Relaxed point defects in NbRuSb (F-43m)

Each is one defect in a periodic cell, named by the atoms that it adds and removes. Nearby atoms may have rearranged, and its site needn't be the most stable one. Unless it was free, the lattice is the bulk crystal's, which may come from another functional.

Ru in place of one Sb atom (Nb16Ru17Sb15, charge -3, atomic moments summing to 1.9 μB), relaxed in r2SCAN+rVV10:
48
Lattice="-6.1451 6.1451 -6.1451 6.1451 6.1451 -6.1451 -6.1451 -6.1451 -6.1451" pbc="T T T"
Nb -3.073 6.24 -15.349
Ru -4.606 4.609 -13.833
Nb -3.074 9.198 -12.389
Sb -9.226 0.019 -12.273
Nb -0.006 0.006 -12.287
Sb -6.138 3.069 -12.3
Nb -3.078 3.061 -12.295
Sb -3.068 6.14 -12.288
Nb -6.132 6.152 -12.304
Ru -4.604 1.515 -10.778
Ru -1.556 4.599 -10.75
Ru -7.628 4.659 -10.807
Ru -4.607 7.681 -10.761
Ru -1.531 10.756 -10.76
Ru 1.503 1.545 -10.748
Sb -6.139 -0.007 -9.224
Nb -3.078 -0.002 -9.232
Sb -0.002 -0.001 -9.214
Ru -9.129 3.071 -9.223
Nb -6.247 3.072 -9.221
Sb -3.111 3.071 -9.222
Nb 0.004 3.072 -9.222
Nb -3.077 6.142 -9.213
Sb -0.003 6.145 -9.231
Sb -3.067 9.217 -9.22
Nb 0.003 9.215 -9.221
Ru -4.606 -1.54 -7.683
Ru -1.555 1.542 -7.694
Ru -4.604 4.625 -7.667
Ru 1.5 4.598 -7.694
Ru -1.531 7.675 -7.684
Ru -7.629 1.486 -7.634
Sb -3.067 0.006 -6.154
Nb -3.077 3.079 -6.151
Nb -0.004 6.134 -6.158
Sb 3.066 6.125 -6.168
Sb -6.149 -3.064 -6.149
Nb -3.073 -3.056 -6.052
Nb -6.132 -0.011 -6.14
Sb -6.137 3.076 -6.139
Sb -0.003 3.061 -6.147
Ru -4.606 1.531 -4.612
Ru -1.531 4.608 -4.617
Nb -3.075 -0.098 -3.095
Sb 0.008 0.009 -3.072
Sb -3.066 3.071 -3.076
Nb 0.003 3.073 -3.076
Ru -1.531 1.532 -1.536

Ru in place of one Sb atom (Nb16Ru17Sb15, charge -2, atomic moments summing to 2.8 μB), relaxed in r2SCAN+rVV10:
48
Lattice="-6.1451 6.1451 -6.1451 6.1451 6.1451 -6.1451 -6.1451 -6.1451 -6.1451" pbc="T T T"
Nb -3.076 6.218 -15.356
Ru -4.606 4.611 -13.826
Nb -3.075 9.205 -12.364
Sb -9.231 0.021 -12.271
Nb -0.007 0.007 -12.286
Sb -6.141 3.064 -12.297
Nb -3.074 3.063 -12.296
Nb -6.132 6.144 -12.297
Sb -3.057 6.154 -12.302
Ru -4.596 1.514 -10.779
Ru -7.647 4.606 -10.758
Ru -1.557 4.611 -10.761
Ru -4.607 7.675 -10.762
Ru 1.511 1.566 -10.729
Sb -6.142 -0.002 -9.227
Nb -3.075 -0.003 -9.23
Sb -0.001 -0.001 -9.212
Ru -9.175 3.07 -9.222
Nb -6.171 3.072 -9.22
Sb -3.099 3.072 -9.22
Nb -0.03 3.071 -9.222
Nb -3.074 6.145 -9.215
Sb 0 6.146 -9.233
Sb -3.069 9.217 -9.22
Nb 0.003 9.216 -9.221
Ru -4.606 -1.532 -7.682
Ru -7.648 1.537 -7.685
Ru -1.557 1.531 -7.683
Ru -4.595 4.628 -7.665
Ru 1.51 4.577 -7.714
Ru -1.533 7.673 -7.682
Sb -6.147 -3.061 -6.15
Nb -0.004 6.132 -6.159
Sb 3.06 6.123 -6.17
Nb -3.075 -3.063 -6.078
Nb -6.132 -0.002 -6.147
Sb -3.056 -0.009 -6.139
Sb -6.14 3.079 -6.143
Nb -3.074 3.078 -6.148
Sb -0.001 3.059 -6.147
Ru -4.606 1.53 -4.617
Ru -1.533 4.611 -4.619
Ru 4.612 4.613 -4.618
Nb -3.075 -0.076 -3.088
Sb 0.004 0.003 -3.071
Sb -3.069 3.072 -3.075
Nb 0.003 3.072 -3.076
Ru -1.533 1.529 -1.535

Ru in place of one Sb atom (Nb16Ru17Sb15, charge -4, atomic moments summing to 0.9 μB), loosely relaxed in r2SCAN+rVV10:
48
Lattice="-6.1451 6.1451 -6.1451 6.1451 6.1451 -6.1451 -6.1451 -6.1451 -6.1451" pbc="T T T"
Sb -9.216 3.071 -15.358
Nb -3.075 6.264 -15.363
Ru -4.61 4.608 -13.83
Nb -3.07 9.205 -12.395
Sb -9.226 0.009 -12.284
Sb -6.144 3.07 -12.295
Nb -3.077 3.067 -12.293
Sb -3.066 6.143 -12.292
Nb -6.129 6.153 -12.302
Ru -4.604 1.526 -10.766
Ru 1.472 1.497 -10.795
Ru -1.547 4.604 -10.755
Ru -4.607 7.68 -10.757
Ru -1.536 10.752 -10.756
Sb -6.145 -0.001 -9.222
Nb -3.076 0 -9.225
Sb -0.006 -0.006 -9.217
Ru -9.175 3.063 -9.232
Nb -6.253 3.072 -9.223
Sb -3.087 3.071 -9.222
Nb 0.071 3.066 -9.226
Nb -3.071 6.139 -9.218
Sb 0.001 6.144 -9.226
Nb -0.001 9.214 -9.219
Ru -4.611 -1.535 -7.684
Ru -1.547 1.538 -7.689
Ru -4.602 4.614 -7.68
Ru 1.498 4.628 -7.663
Ru -1.532 7.674 -7.683
Ru -7.623 1.487 -7.627
Sb -6.152 -3.068 -6.153
Sb -3.067 0.002 -6.15
Nb -3.072 3.075 -6.154
Nb -0.005 6.14 -6.152
Sb 3.068 6.134 -6.158
Nb 6.129 6.139 -6.153
Nb -6.131 -0.009 -6.137
Sb -6.139 3.077 -6.141
Sb 0 3.066 -6.148
Nb -3.075 -3.069 -6.028
Ru -1.477 -1.477 -4.662
Ru -4.608 1.536 -4.613
Ru -1.532 4.609 -4.618
Nb -3.07 -0.105 -3.087
Sb 0.007 0.008 -3.071
Sb -3.07 3.077 -3.076
Nb 0 3.074 -3.078
Ru -1.536 1.536 -1.54

Sb in place of one Nb atom (Nb15Ru16Sb17, charge +2), relaxed in r2SCAN+rVV10:
48
Lattice="-6.1451 6.1451 -6.1451 6.1451 6.1451 -6.1451 -6.1451 -6.1451 -6.1451" pbc="T T T"
Sb -6.134 6.127 -15.322
Ru -7.687 1.545 -13.834
Ru -1.552 1.545 -13.801
Ru -4.591 4.601 -13.823
Sb -0.048 0.053 -12.279
Sb -6.144 3.072 -12.289
Nb -3.071 3.081 -12.295
Sb -3.075 6.147 -12.285
Nb -0.004 6.139 -12.293
Nb -3.08 9.205 -12.31
Ru -10.744 1.535 -10.799
Ru -1.538 10.738 -10.802
Ru -7.676 -1.544 -10.745
Ru -4.602 1.544 -10.747
Ru -1.556 4.602 -10.739
Ru 1.547 7.677 -10.738
Sb -6.137 6.127 -9.258
Nb -9.223 -0.022 -9.235
Sb -6.141 0 -9.214
Nb -3.053 -0.012 -9.239
Nb -6.17 3.069 -9.214
Sb -3.087 3.072 -9.207
Nb -0.002 3.055 -9.236
Sb 3.057 3.059 -9.231
Sb -0.007 6.141 -9.225
Nb 3.075 6.132 -9.201
Nb -3.088 6.152 -9.201
Sb -3.06 9.219 -9.236
Nb 0.024 9.21 -9.223
Ru -4.585 -1.531 -7.705
Ru -7.701 1.537 -7.699
Ru -1.542 1.533 -7.696
Ru 1.524 4.597 -7.697
Ru -4.609 4.602 -7.629
Nb -3.069 -3.062 -6.163
Sb -6.136 -2.979 -6.152
Sb -6.135 2.966 -6.153
Sb -2.975 6.123 -6.155
Sb -3.076 0.003 -6.147
Nb -0.004 -0.003 -6.147
Nb -3.067 3.058 -6.119
Sb -0.001 3.061 -6.147
Nb 0.008 6.137 -6.149
Sb 2.993 6.123 -6.15
Ru -1.554 -1.542 -4.606
Ru 1.536 1.536 -4.601
Sb -3.063 3.059 -3.065
Nb 0.01 3.065 -3.067

Sb in place of one Nb atom (Nb15Ru16Sb17, charge +3, atomic moments summing to 0.9 μB), relaxed in r2SCAN+rVV10:
48
Lattice="-6.1451 6.1451 -6.1451 6.1451 6.1451 -6.1451 -6.1451 -6.1451 -6.1451" pbc="T T T"
Sb -6.153 6.13 -15.297
Ru -4.586 4.595 -13.83
Sb -12.238 0.035 -12.288
Sb -6.146 3.072 -12.293
Nb -3.073 3.076 -12.274
Sb -0.009 3.148 -12.293
Nb -6.141 6.141 -12.292
Sb -3.071 6.147 -12.289
Sb -0.011 9.136 -12.295
Nb -3.076 9.209 -12.325
Ru -10.736 1.513 -10.779
Ru -4.605 1.546 -10.746
Ru -1.553 4.611 -10.743
Ru -4.6 7.685 -10.745
Sb -6.156 6.128 -9.286
Nb -9.216 -0.015 -9.222
Sb -6.142 -0.004 -9.213
Nb -3.066 0.014 -9.22
Sb -9.229 3.052 -9.234
Nb -6.169 3.069 -9.219
Sb -3.082 3.079 -9.203
Nb -0.009 3.059 -9.23
Nb -3.083 6.145 -9.217
Sb -0.005 6.145 -9.226
Sb -3.058 9.228 -9.239
Nb 0.013 9.223 -9.233
Ru -4.587 -1.542 -7.696
Ru -7.694 1.531 -7.697
Ru -1.543 1.542 -7.684
Ru -4.596 4.624 -7.65
Ru 1.528 4.597 -7.697
Ru -1.538 7.696 -7.697
Ru 4.595 7.641 -7.643
Nb -3.075 -3.073 -6.152
Sb -2.97 6.126 -6.151
Nb -6.141 -0.005 -6.147
Sb -3.071 0.001 -6.147
Nb -3.071 3.067 -6.133
Sb -0.001 3.061 -6.144
Nb -0.011 6.138 -6.149
Sb 2.944 6.127 -6.146
Ru 4.6 4.641 -4.661
Ru -1.556 -1.553 -4.618
Ru -4.595 1.542 -4.602
Ru -1.526 4.593 -4.594
Nb -3.077 -0.034 -3.076
Nb 0.001 3.049 -3.058
Sb -3.059 3.052 -3.06

Sb in place of one Ru atom (Nb16Ru15Sb17, charge +1, atomic moments summing to 1.7 μB), relaxed in r2SCAN+rVV10:
48
Lattice="-6.1451 6.1451 -6.1451 6.1451 6.1451 -6.1451 -6.1451 -6.1451 -6.1451" pbc="T T T"
Sb -4.591 7.69 -16.611
Sb -6.307 5.978 -15.209
Nb -2.962 6.02 -15.209
Ru -4.594 4.587 -13.805
Nb -12.232 0.049 -12.332
Sb -6.175 3.069 -12.307
Nb -3.085 3.059 -12.32
Nb -6.149 6.136 -12.25
Sb -3.071 6.15 -12.263
Ru -4.608 1.535 -10.791
Ru -7.681 4.606 -10.771
Ru -1.521 4.595 -10.776
Sb -6.143 0.018 -9.257
Sb -3.068 3.053 -9.257
Nb -3.057 6.127 -9.27
Sb 0.019 6.154 -9.257
Nb -3.115 0.005 -9.239
Nb -6.097 3.064 -9.239
Nb 0.003 9.178 -9.241
Nb -0.101 3.197 -9.068
Sb 3.246 3.249 -9.039
Ru -4.613 4.574 -7.753
Ru -1.504 7.686 -7.752
Ru -4.603 -1.506 -7.75
Ru -7.653 1.525 -7.661
Ru -1.554 1.542 -7.663
Ru 1.518 4.632 -7.655
Sb -6.198 -3.026 -6.294
Sb -3.024 6.095 -6.302
Nb -3.122 -3.114 -6.187
Nb -6.133 0.006 -6.173
Sb -3.081 -0.027 -6.161
Sb -6.135 3.104 -6.159
Nb -3.084 3.063 -6.172
Nb 0.011 6.161 -6.174
Sb 3.107 6.152 -6.162
Sb -0.002 3.071 -6.116
Nb 3.08 3.08 -6.096
Ru -4.608 1.534 -4.649
Ru 1.534 1.535 -4.614
Ru -1.554 4.624 -4.632
Ru 4.604 4.606 -4.622
Nb -3.077 0.04 -3.097
Sb -0.001 -0.002 -3.085
Sb -3.093 3.066 -3.113
Nb -0.017 3.089 -3.122
Sb 3.07 3.071 -3.082
Ru -1.567 1.531 -1.609

Sb in place of one Ru atom (Nb16Ru15Sb17, charge +3), relaxed in r2SCAN+rVV10:
48
Lattice="-6.1451 6.1451 -6.1451 6.1451 6.1451 -6.1451 -6.1451 -6.1451 -6.1451" pbc="T T T"
Nb -2.937 6.009 -15.217
Ru -4.613 4.594 -13.816
Ru -1.53 7.661 -13.817
Nb -6.11 0.006 -12.29
Sb -6.128 3.062 -12.29
Nb -3.104 3.072 -12.309
Sb -3.092 6.142 -12.264
Nb -0.006 6.149 -12.293
Sb -0.022 9.235 -12.295
Nb 0.031 0.055 -12.241
Ru -4.607 1.529 -10.768
Ru 1.503 7.682 -10.774
Sb -10.449 1.613 -10.673
Ru -1.551 4.609 -10.746
Nb -3.098 6.143 -9.264
Sb -0.116 -0.113 -9.194
Sb -6.127 0.006 -9.235
Nb -3.106 -0.014 -9.226
Nb -6.09 3.057 -9.239
Sb -3.072 3.063 -9.233
Nb -0.023 3.098 -9.196
Sb -0.02 6.148 -9.232
Nb 3.046 6.205 -9.242
Nb -0.027 9.187 -9.228
Sb 3.032 9.206 -9.241
Sb 3.273 3.297 -8.997
Ru -4.612 -1.518 -7.702
Ru -1.547 1.548 -7.689
Ru -4.639 4.606 -7.69
Ru 1.49 4.606 -7.691
Ru -1.543 7.687 -7.693
Ru 4.552 7.668 -7.731
Sb -6.257 -3.04 -6.257
Nb -2.942 -2.927 -6.281
Sb -2.965 5.991 -6.305
Sb -3.09 0.031 -6.154
Nb -3.098 3.032 -6.152
Sb 3.081 6.136 -6.16
Nb -0.005 0.002 -6.148
Sb -0.02 3.064 -6.148
Nb 3.045 3.054 -6.09
Ru -1.533 -1.523 -4.635
Ru 1.501 1.523 -4.613
Ru -1.544 4.602 -4.609
Ru 4.549 4.56 -4.628
Sb -0.023 0 -3.061
Nb -0.027 3.067 -3.105
Sb 3.031 3.053 -3.087

Sb in place of one Ru atom (Nb16Ru15Sb17, charge -1), loosely relaxed in r2SCAN+rVV10:
48
Lattice="-6.1451 6.1451 -6.1451 6.1451 6.1451 -6.1451 -6.1451 -6.1451 -6.1451" pbc="T T T"
Sb -6.277 5.915 -15.297
Nb -3.037 6.012 -15.307
Ru -7.724 1.52 -13.8
Ru -1.518 1.55 -13.803
Ru -4.601 4.535 -13.798
Sb -0.071 3.243 -12.352
Sb -3.053 0.018 -12.286
Sb -6.186 3.055 -12.285
Nb -3.1 3.088 -12.288
Nb -6.138 6.137 -12.288
Sb -3.106 6.17 -12.312
Sb -0.024 9.208 -12.305
Nb -0.004 12.214 -12.287
Ru -4.62 1.534 -10.772
Ru -1.598 4.685 -10.755
Ru -1.621 10.667 -10.783
Sb 1.529 1.544 -10.65
Sb -3.06 3.048 -9.25
Sb -3.112 -3.095 -9.186
Sb -6.179 0.023 -9.249
Nb -3.124 -0.024 -9.245
Nb -6.114 3.095 -9.244
Nb -0.057 3.208 -9.161
Nb -3.094 6.133 -9.23
Sb -0.019 6.175 -9.227
Nb 3.092 6.215 -9.195
Nb -0.043 9.146 -9.195
Ru -4.619 -1.464 -7.731
Ru -7.721 1.547 -7.727
Ru -1.516 1.521 -7.729
Ru -4.622 4.53 -7.732
Ru 1.504 4.677 -7.651
Sb -3.072 0.013 -6.161
Nb -6.183 0.059 -6.188
Nb -3.059 3.01 -6.188
Sb 0.009 3.046 -6.166
Sb -3.031 5.973 -6.211
Nb -3.088 -2.99 -6.145
Nb 3.044 3.077 -6.14
Nb 0.002 6.127 -6.142
Ru -1.473 -1.45 -4.641
Ru -4.621 1.535 -4.63
Ru 1.524 1.534 -4.611
Ru -1.502 4.534 -4.611
Sb -3.078 3.044 -3.084
Nb -0.004 3.083 -3.086
Sb -2.955 -2.839 -3
Sb 0.016 0.021 -3.041

Sb in place of one Ru atom (Nb16Ru15Sb17, charge +2, atomic moments summing to 0.9 μB), loosely relaxed in r2SCAN+rVV10:
48
Lattice="-6.1451 6.1451 -6.1451 6.1451 6.1451 -6.1451 -6.1451 -6.1451 -6.1451" pbc="T T T"
Sb -4.595 7.68 -16.594
Sb -6.317 5.963 -15.21
Nb -2.943 6.01 -15.191
Ru -4.591 4.593 -13.807
Ru -1.524 7.667 -13.811
Nb -9.271 3.016 -12.328
Sb -6.172 3.071 -12.311
Nb -3.087 3.054 -12.318
Sb -3.068 6.144 -12.252
Nb -6.144 6.14 -12.249
Ru -7.711 -1.508 -10.772
Ru -4.608 1.536 -10.789
Ru -7.672 4.612 -10.775
Ru -1.508 4.582 -10.772
Sb -6.137 0.02 -9.254
Sb -3.076 3.054 -9.254
Nb -3.055 6.132 -9.272
Sb 0.024 6.154 -9.259
Nb -3.117 0.006 -9.243
Nb -6.097 3.066 -9.243
Sb -6.145 6.144 -9.231
Nb 0.005 9.174 -9.248
Nb -0.117 3.201 -9.053
Ru -1.497 7.692 -7.76
Ru -4.603 -1.518 -7.74
Ru -1.542 1.549 -7.667
Ru -4.614 4.589 -7.741
Ru 1.515 4.625 -7.657
Sb -6.205 -3.045 -6.304
Sb -3.012 6.117 -6.313
Nb -6.09 -6.088 -6.187
Nb -6.125 0.002 -6.166
Sb -3.074 -0.025 -6.167
Sb -6.142 3.102 -6.165
Nb -3.092 3.07 -6.167
Sb 3.103 6.149 -6.164
Nb 0.014 6.166 -6.173
Sb -0.004 3.077 -6.107
Nb 3.076 3.077 -6.1
Ru -4.607 1.534 -4.659
Ru 1.536 1.537 -4.612
Ru 4.597 4.603 -4.624
Nb -3.078 0.041 -3.102
Sb -3.096 3.064 -3.115
Nb -0.017 3.085 -3.123
Sb 3.071 3.073 -3.084
Sb -2.896 -2.883 -2.907
Ru -1.573 1.526 -1.616

Sb in place of one Ru atom (Nb16Ru15Sb17, charge +4, atomic moments summing to 0.8 μB), relaxed in r2SCAN+rVV10:
48
Lattice="-6.1451 6.1451 -6.1451 6.1451 6.1451 -6.1451 -6.1451 -6.1451 -6.1451" pbc="T T T"
Sb -6.292 5.99 -15.245
Nb -2.894 5.956 -15.171
Ru -7.698 1.555 -13.842
Ru -4.606 4.591 -13.811
Ru -1.526 7.676 -13.814
Nb -6.106 0.017 -12.294
Sb -6.155 3.072 -12.296
Nb -3.091 3.073 -12.305
Sb -3.086 6.154 -12.254
Sb -0.007 9.231 -12.295
Ru -4.609 1.546 -10.775
Ru -1.552 4.626 -10.742
Sb -10.551 1.44 -10.591
Nb -3.098 6.162 -9.264
Sb -6.123 0.019 -9.244
Nb -3.111 0.015 -9.245
Nb -6.1 3.066 -9.241
Sb -3.084 3.085 -9.233
Nb -0.043 3.124 -9.193
Sb -0.015 6.161 -9.236
Nb -0.01 9.177 -9.232
Sb 3.048 9.186 -9.239
Sb 3.247 3.257 -9.039
Ru -4.597 -1.498 -7.728
Ru -1.535 1.565 -7.702
Ru -4.644 4.629 -7.686
Ru 1.497 4.608 -7.704
Sb -2.93 5.995 -6.308
Sb -6.219 -3.01 -6.249
Nb -3.042 -2.993 -6.226
Nb -6.145 0.01 -6.156
Sb -3.081 0.02 -6.17
Sb -0.006 3.071 -6.15
Sb 3.068 6.15 -6.168
Nb 0.001 0.01 -6.124
Nb -3.095 3.036 -6.148
Nb 3.052 3.066 -6.104
Ru -1.555 -1.53 -4.638
Ru -4.628 1.536 -4.638
Ru 1.516 1.543 -4.614
Ru -1.536 4.596 -4.615
Ru 4.59 4.604 -4.641
Nb -3.099 0.048 -3.105
Sb -0.02 0.008 -3.089
Nb -0.012 3.077 -3.103
Sb 3.054 3.083 -3.092
Ru -1.57 1.518 -1.581
Nb -0.014 0.014 -0.026

One interstitial Nb atom (Nb37Ru36Sb36, charge +5), relaxed in r2SCAN+rVV10:
109
Lattice="0 -6.1451 12.2902 12.2902 0 6.1451 -6.1451 12.2902 0" pbc="T T T"
Sb -3.068 6.152 0.031
Ru 1.529 1.55 1.54
Ru -1.521 4.616 1.538
Sb -0.005 0.007 3.047
Nb 0.01 3.075 3.048
Nb 3.077 0.013 3.076
Sb 6.14 0 3.071
Sb 3.082 3.076 3.062
Nb 3.071 6.146 3.072
Nb -3.063 6.152 3.083
Sb -0.01 6.159 3.085
Sb -3.075 9.22 3.098
Nb -0.003 9.223 3.086
Ru 1.528 -1.525 4.62
Ru -1.535 1.543 4.647
Ru 4.615 1.556 4.608
Ru 1.565 4.641 4.585
Ru -1.536 7.69 4.632
Ru 4.61 7.69 4.603
Ru 1.532 10.759 4.604
Nb 0.076 -0.066 6.074
Sb 3.105 0.016 6.147
Nb 6.16 0.002 6.139
Sb 9.224 -0.001 6.123
Nb 3.107 3.076 6.145
Sb 6.169 3.071 6.139
Nb 9.234 3.068 6.138
Sb 0.075 3.158 6.07
Sb 3.085 6.155 6.15
Nb 6.151 6.153 6.147
Nb 3.07 9.222 6.14
Nb 6.144 12.289 6.143
Sb -3.07 6.17 6.161
Nb 0.004 6.175 6.153
Nb -3.065 9.224 6.162
Sb 0.001 9.237 6.152
Sb 6.134 9.213 6.155
Ru 4.609 -1.518 7.686
Nb -1.54 1.53 7.677
Ru 1.499 1.541 7.68
Ru 7.704 1.538 7.673
Ru -1.537 4.572 7.688
Ru 4.623 4.602 7.669
Ru -4.614 7.682 7.697
Ru 1.533 7.683 7.673
Ru 7.687 7.693 7.693
Ru 4.601 10.76 7.683
Nb -0.002 -3.101 9.216
Sb 3.078 -3.065 9.211
Nb 6.146 -3.07 9.216
Nb 3.101 0 9.216
Sb 6.159 0.009 9.205
Nb 9.226 -0.002 9.185
Sb 3.102 3.068 9.211
Nb 6.158 3.064 9.21
Sb 9.233 3.072 9.191
Nb 3.076 6.14 9.208
Sb 6.146 6.143 9.215
Nb -3.073 6.168 9.226
Sb -0.008 6.174 9.213
Sb 3.077 9.206 9.207
Nb 6.138 9.215 9.221
Sb 0.074 -0.073 9.294
Nb 0.071 3.142 9.292
Sb -3.155 3.151 9.294
Ru 7.658 -1.566 10.725
Ru -1.54 1.54 10.718
Ru 4.611 1.523 10.748
Ru 1.527 4.602 10.749
Ru -1.549 7.682 10.748
Ru 1.557 -1.556 10.775
Ru -4.639 4.636 10.782
Ru 7.686 4.606 10.758
Ru 4.602 7.669 10.757
Sb 9.142 -0.083 12.208
Nb 9.148 3.143 12.219
Sb -0.007 -3.079 12.283
Nb 3.071 -3.071 12.289
Sb 6.134 -3.083 12.287
Nb 9.216 -3.114 12.286
Nb 0.001 0.001 12.317
Sb 3.066 0.006 12.296
Nb 6.122 -0.007 12.289
Nb -3.075 3.075 12.323
Sb -0.018 3.07 12.321
Nb 3.065 3.057 12.293
Sb 6.117 3.059 12.291
Nb -0.014 6.143 12.294
Sb 3.067 6.125 12.29
Nb 6.139 6.134 12.297
Sb -3.076 6.156 12.302
Sb 6.137 9.189 12.295
Ru 7.675 -4.616 13.813
Ru 4.612 -1.528 13.813
Ru 10.754 -1.498 13.823
Ru 1.521 1.533 13.825
Ru 7.72 1.538 13.822
Ru -1.557 4.609 13.835
Ru 4.599 4.591 13.826
Nb 6.147 -3.076 15.348
Sb 9.22 -3.103 15.343
Nb 9.149 -0.068 15.434
Sb 6.119 0.004 15.355
Sb 3.052 3.066 15.363
Nb 6.113 3.066 15.364
Nb 3.064 6.131 15.36
Sb 6.13 6.132 15.353
Ru 10.759 -4.606 16.883
Ru 7.694 -1.527 16.888

One interstitial Ru atom (Nb36Ru37Sb36, charge +2), relaxed in r2SCAN+rVV10:
109
Lattice="0 -6.1451 12.2902 12.2902 0 6.1451 -6.1451 12.2902 0" pbc="T T T"
Ru 1.529 1.543 1.55
Ru -1.533 4.614 1.536
Sb -0.011 0.007 3.076
Nb 3.077 -0.003 3.074
Nb 0.008 3.08 3.066
Sb 3.085 3.076 3.064
Nb -3.073 6.146 3.07
Sb 0.001 6.156 3.066
Sb -3.064 9.21 3.072
Nb 0.002 9.218 3.07
Ru 1.547 -1.551 4.597
Ru 4.607 1.539 4.61
Ru 1.566 4.64 4.578
Ru -1.534 7.678 4.615
Ru 4.617 7.692 4.6
Ru 1.534 10.757 4.605
Ru -1.537 1.54 4.663
Nb 0.045 -0.046 6.1
Sb 3.069 0.01 6.148
Nb 6.146 -0.002 6.142
Sb 9.216 0.001 6.137
Sb 0.066 3.14 6.078
Nb 3.085 3.079 6.135
Nb 9.217 3.069 6.149
Nb 6.147 6.144 6.145
Nb 0.009 6.153 6.137
Sb 3.084 6.155 6.14
Nb -3.069 9.211 6.144
Sb -0.003 9.224 6.142
Nb 3.072 9.218 6.142
Nb 12.277 0.011 6.162
Sb 6.145 3.062 6.152
Sb -3.068 6.145 6.154
Sb 6.134 9.22 6.155
Ru 4.598 -1.53 7.677
Ru -1.538 1.537 7.678
Ru 1.48 1.538 7.679
Ru 7.69 1.535 7.685
Ru -1.538 4.555 7.68
Ru 4.604 4.604 7.677
Ru -4.612 7.681 7.686
Ru 1.528 7.674 7.671
Ru 7.686 7.687 7.676
Ru 4.599 10.762 7.688
Nb 0.007 -3.083 9.225
Sb 3.077 -3.078 9.215
Nb 3.082 -0.009 9.222
Sb 6.14 -0.002 9.205
Nb 9.211 -0.009 9.209
Sb 3.072 3.059 9.206
Nb 6.145 3.073 9.215
Sb 9.227 3.066 9.217
Sb -0.007 6.139 9.207
Nb 3.077 6.142 9.218
Nb -3.079 6.15 9.225
Sb 6.136 6.153 9.208
Nb -0.01 9.2 9.203
Sb 3.068 9.204 9.206
Nb 6.147 9.215 9.218
Sb 0.064 -0.066 9.28
Sb -3.141 3.138 9.282
Nb 0.048 3.115 9.262
Ru 7.652 -1.565 10.723
Ru -1.538 1.538 10.695
Ru 4.61 1.533 10.75
Ru 7.668 4.624 10.739
Ru -1.542 7.668 10.746
Ru 1.563 -1.561 10.78
Ru -4.64 4.64 10.783
Ru 1.55 4.619 10.764
Ru 4.605 7.687 10.759
Sb 9.152 -0.067 12.222
Nb 9.174 3.119 12.245
Sb -0.002 -3.077 12.294
Nb 3.085 -3.086 12.302
Sb 6.137 -3.087 12.284
Nb 9.213 -3.085 12.284
Sb 12.282 -3.074 12.3
Sb -3.063 0.009 12.288
Nb 0.009 -0.005 12.297
Sb 3.077 0.001 12.294
Nb 6.142 -0.01 12.281
Nb -3.08 3.079 12.3
Sb -0.013 3.065 12.285
Nb 3.079 3.071 12.291
Sb 6.144 3.061 12.294
Nb 0.004 6.141 12.294
Sb 3.079 6.142 12.297
Nb 6.144 6.145 12.289
Sb -3.078 6.151 12.302
Ru 7.685 -4.604 13.823
Ru 4.622 -1.529 13.819
Ru 10.754 -1.481 13.825
Ru 1.531 1.541 13.815
Ru 7.736 1.538 13.823
Ru -1.538 4.607 13.822
Ru 4.613 4.602 13.828
Nb 3.09 0.013 15.35
Sb 6.143 -6.144 15.359
Nb 6.149 -3.077 15.364
Sb 9.224 -3.071 15.351
Sb 6.149 0.009 15.353
Nb 9.173 -0.046 15.405
Sb 3.065 3.073 15.359
Nb 6.138 3.079 15.369
Nb 3.072 6.144 15.363
Sb 6.133 6.149 15.363
Ru 10.751 -4.597 16.894
Ru 7.67 -1.548 16.911
